Relaxed structures: VNO2F6

Hydrostatic pressure was applied to VNO2F6. The atoms and the lattice relaxed at each pressure.

VNO2F6 (Cmmm), relaxed in r2SCAN+D3(BJ) (our DFT code) (doubtful):
{"group": "Cmmm", "cell": {"a": 6.699, "b": 6.788, "c": 5.406}, "sites": [["F", "4i", 0, 0.2607, 0], ["F", "8o", 0.1871, 0, 0.2353], ["N", "2c", 0, 0.5, 0.5], ["O", "4j", 0, 0.3359, 0.5], ["V", "2a", 0, 0, 0]]}

VNO2F6 (Cmmm), relaxed in optPBE-vdW (VASP):
{"group": "Cmmm", "cell": {"a": 6.771, "b": 6.858, "c": 5.494}, "sites": [["F", "4g", 0.2344, 0.5, 0], ["F", "8n", 0, 0.1856, 0.2355], ["N", "2c", 0, 0.5, 0.5], ["O", "4h", 0.1684, 0.5, 0.5], ["V", "2a", 0, 0, 0]]}

VNO2F6 (Cmmm), relaxed in r2SCAN+D3(BJ)-ATM (our DFT code):
{"group": "Cmmm", "cell": {"a": 6.701, "b": 6.82, "c": 5.41}, "sites": [["F", "4i", 0, 0.2596, 0], ["F", "8o", 0.1871, 0, 0.2351], ["N", "2c", 0, 0.5, 0.5], ["O", "4j", 0, 0.3366, 0.5], ["V", "2a", 0, 0, 0]]}

VNO2F6 (Cmmm), relaxed in HSE06+D3(BJ) (our DFT code):
{"group": "Cmmm", "cell": {"a": 6.692, "b": 7.268, "c": 5.436}, "sites": [["F", "4i", 0, 0.2417, 0], ["F", "8o", 0.1865, 0, 0.2317], ["N", "2c", 0, 0.5, 0.5], ["O", "4j", 0, 0.3481, 0.5], ["V", "2a", 0, 0, 0]]}

VNO2F6 (Cmmm), relaxed in vdW-DF2 (SIESTA):
{"group": "Cmmm", "cell": {"a": 6.411, "b": 6.805, "c": 5.466}, "sites": [["F", "4g", 0.2177, 0.5, 0], ["F", "8n", 0, 0.1881, 0.2403], ["N", "2c", 0, 0.5, 0.5], ["O", "4h", 0.1813, 0.5, 0.5], ["V", "2a", 0, 0, 0]]}

VNO2F6 (Cmmm), at 1 GPa, relaxed in r2SCAN+D3(BJ) (our DFT code) (doubtful):
{"group": "Cmmm", "cell": {"a": 6.553, "b": 6.667, "c": 5.373}, "sites": [["F", "4g", 0.2303, 0.5, 0], ["F", "8n", 0, 0.1876, 0.2369], ["N", "2c", 0, 0.5, 0.5], ["O", "4h", 0.1699, 0.5, 0.5], ["V", "2a", 0, 0, 0]]}

VNO2F6 (Cmmm), at 1 GPa, relaxed in optPBE-vdW (VASP):
{"group": "Cmmm", "cell": {"a": 6.587, "b": 6.807, "c": 5.46}, "sites": [["F", "4g", 0.2274, 0.5, 0], ["F", "8n", 0, 0.1866, 0.237], ["N", "2c", 0, 0.5, 0.5], ["O", "4h", 0.1731, 0.5, 0.5], ["V", "2a", 0, 0, 0]]}

VNO2F6 (Cmmm), at 1 GPa, relaxed in r2SCAN+D3(BJ)-ATM (our DFT code):
{"group": "Cmmm", "cell": {"a": 6.572, "b": 6.671, "c": 5.377}, "sites": [["F", "4g", 0.231, 0.5, 0], ["F", "8n", 0, 0.1876, 0.2367], ["N", "2c", 0, 0.5, 0.5], ["O", "4h", 0.1695, 0.5, 0.5], ["V", "2a", 0, 0, 0]]}

VNO2F6 (Cmmm), at 1 GPa, relaxed in HSE06+D3(BJ) (our DFT code):
{"group": "Cmmm", "cell": {"a": 6.681, "b": 6.856, "c": 5.393}, "sites": [["F", "4i", 0, 0.256, 0], ["F", "8o", 0.1861, 0, 0.2339], ["N", "2c", 0, 0.5, 0.5], ["O", "4j", 0, 0.339, 0.5], ["V", "2a", 0, 0, 0]]}

VNO2F6 (Cmmm), at 1 GPa, relaxed in vdW-DF2 (SIESTA):
{"group": "Cmmm", "cell": {"a": 6.352, "b": 6.767, "c": 5.441}, "sites": [["F", "4g", 0.2154, 0.5, 0], ["F", "8n", 0, 0.1889, 0.2414], ["N", "2c", 0, 0.5, 0.5], ["O", "4h", 0.1829, 0.5, 0.5], ["V", "2a", 0, 0, 0]]}

VNO2F6 (Cmmm), at 2 GPa, relaxed in r2SCAN+D3(BJ) (our DFT code) (doubtful):
{"group": "Cmmm", "cell": {"a": 6.41, "b": 6.63, "c": 5.345}, "sites": [["F", "4g", 0.2246, 0.5, 0], ["F", "8n", 0, 0.1884, 0.2381], ["N", "2c", 0, 0.5, 0.5], ["O", "4h", 0.1737, 0.5, 0.5], ["V", "2a", 0, 0, 0]]}

VNO2F6 (Cmmm), at 2 GPa, relaxed in optPBE-vdW (VASP):
{"group": "Cmmm", "cell": {"a": 6.459, "b": 6.759, "c": 5.432}, "sites": [["F", "4g", 0.2225, 0.5, 0], ["F", "8n", 0, 0.1876, 0.2382], ["N", "2c", 0, 0.5, 0.5], ["O", "4h", 0.1764, 0.5, 0.5], ["V", "2a", 0, 0, 0]]}

VNO2F6 (Cmmm), at 2 GPa, relaxed in r2SCAN+D3(BJ)-ATM (our DFT code):
{"group": "Cmmm", "cell": {"a": 6.423, "b": 6.634, "c": 5.348}, "sites": [["F", "4g", 0.2251, 0.5, 0], ["F", "8n", 0, 0.1883, 0.238], ["N", "2c", 0, 0.5, 0.5], ["O", "4h", 0.1733, 0.5, 0.5], ["V", "2a", 0, 0, 0]]}

VNO2F6 (Cmmm), at 2 GPa, relaxed in HSE06+D3(BJ) (our DFT code):
{"group": "Cmmm", "cell": {"a": 6.628, "b": 6.653, "c": 5.362}, "sites": [["F", "4g", 0.2355, 0.5, 0], ["F", "8n", 0, 0.1865, 0.2354], ["N", "2c", 0, 0.5, 0.5], ["O", "4h", 0.1665, 0.5, 0.5], ["V", "2a", 0, 0, 0]]}

VNO2F6 (Cmmm), at 2 GPa, relaxed in vdW-DF2 (SIESTA):
{"group": "Cmmm", "cell": {"a": 6.295, "b": 6.732, "c": 5.419}, "sites": [["F", "4g", 0.2133, 0.5, 0], ["F", "8n", 0, 0.1896, 0.2422], ["N", "2c", 0, 0.5, 0.5], ["O", "4h", 0.1845, 0.5, 0.5], ["V", "2a", 0, 0, 0]]}

VNO2F6 (Cmmm), at 3 GPa, relaxed in r2SCAN+D3(BJ) (our DFT code) (doubtful):
{"group": "Cmmm", "cell": {"a": 6.308, "b": 6.594, "c": 5.32}, "sites": [["F", "4g", 0.2205, 0.5, 0], ["F", "8n", 0, 0.1892, 0.2392], ["N", "2c", 0, 0.5, 0.5], ["O", "4h", 0.1764, 0.5, 0.5], ["V", "2a", 0, 0, 0]]}

VNO2F6 (Cmmm), at 3 GPa, relaxed in optPBE-vdW (VASP):
{"group": "Cmmm", "cell": {"a": 6.368, "b": 6.714, "c": 5.405}, "sites": [["F", "4g", 0.2189, 0.5, 0], ["F", "8n", 0, 0.1886, 0.2393], ["N", "2c", 0, 0.5, 0.5], ["O", "4h", 0.1789, 0.5, 0.5], ["V", "2a", 0, 0, 0]]}

VNO2F6 (Cmmm), at 3 GPa, relaxed in r2SCAN+D3(BJ)-ATM (our DFT code):
{"group": "Cmmm", "cell": {"a": 6.319, "b": 6.598, "c": 5.323}, "sites": [["F", "4g", 0.221, 0.5, 0], ["F", "8n", 0, 0.1891, 0.239], ["N", "2c", 0, 0.5, 0.5], ["O", "4h", 0.1761, 0.5, 0.5], ["V", "2a", 0, 0, 0]]}

VNO2F6 (Cmmm), at 3 GPa, relaxed in HSE06+D3(BJ) (our DFT code):
{"group": "Cmmm", "cell": {"a": 6.477, "b": 6.621, "c": 5.336}, "sites": [["F", "4g", 0.2296, 0.5, 0], ["F", "8n", 0, 0.1871, 0.2366], ["N", "2c", 0, 0.5, 0.5], ["O", "4h", 0.1703, 0.5, 0.5], ["V", "2a", 0, 0, 0]]}

VNO2F6 (Cmmm), at 3 GPa, relaxed in vdW-DF2 (SIESTA):
{"group": "Cmmm", "cell": {"a": 6.24, "b": 6.7, "c": 5.398}, "sites": [["F", "4g", 0.2112, 0.5, 0], ["F", "8n", 0, 0.1902, 0.2431], ["N", "2c", 0, 0.5, 0.5], ["O", "4h", 0.1861, 0.5, 0.5], ["V", "2a", 0, 0, 0]]}

VNO2F6 (Cmmm), at 4 GPa, relaxed in r2SCAN+D3(BJ) (our DFT code) (doubtful):
{"group": "Cmmm", "cell": {"a": 6.231, "b": 6.559, "c": 5.297}, "sites": [["F", "4g", 0.2174, 0.5, 0], ["F", "8n", 0, 0.1899, 0.2401], ["N", "2c", 0, 0.5, 0.5], ["O", "4h", 0.1786, 0.5, 0.5], ["V", "2a", 0, 0, 0]]}

VNO2F6 (Cmmm), at 4 GPa, relaxed in optPBE-vdW (VASP):
{"group": "Cmmm", "cell": {"a": 6.295, "b": 6.673, "c": 5.38}, "sites": [["F", "4g", 0.2161, 0.5, 0], ["F", "8n", 0, 0.1896, 0.2402], ["N", "2c", 0, 0.5, 0.5], ["O", "4h", 0.1809, 0.5, 0.5], ["V", "2a", 0, 0, 0]]}

VNO2F6 (Cmmm), at 4 GPa, relaxed in r2SCAN+D3(BJ)-ATM (our DFT code):
{"group": "Cmmm", "cell": {"a": 6.24, "b": 6.564, "c": 5.3}, "sites": [["F", "4g", 0.2178, 0.5, 0], ["F", "8n", 0, 0.1898, 0.24], ["N", "2c", 0, 0.5, 0.5], ["O", "4h", 0.1783, 0.5, 0.5], ["V", "2a", 0, 0, 0]]}

VNO2F6 (Cmmm), at 4 GPa, relaxed in HSE06+D3(BJ) (our DFT code):
{"group": "Cmmm", "cell": {"a": 6.368, "b": 6.586, "c": 5.312}, "sites": [["F", "4g", 0.2253, 0.5, 0], ["F", "8n", 0, 0.1878, 0.2376], ["N", "2c", 0, 0.5, 0.5], ["O", "4h", 0.1732, 0.5, 0.5], ["V", "2a", 0, 0, 0]]}

VNO2F6 (Cmmm), at 4 GPa, relaxed in vdW-DF2 (SIESTA):
{"group": "Cmmm", "cell": {"a": 6.198, "b": 6.671, "c": 5.382}, "sites": [["F", "4g", 0.2097, 0.5, 0], ["F", "8n", 0, 0.1909, 0.2436], ["N", "2c", 0, 0.5, 0.5], ["O", "4h", 0.1872, 0.5, 0.5], ["V", "2a", 0, 0, 0]]}
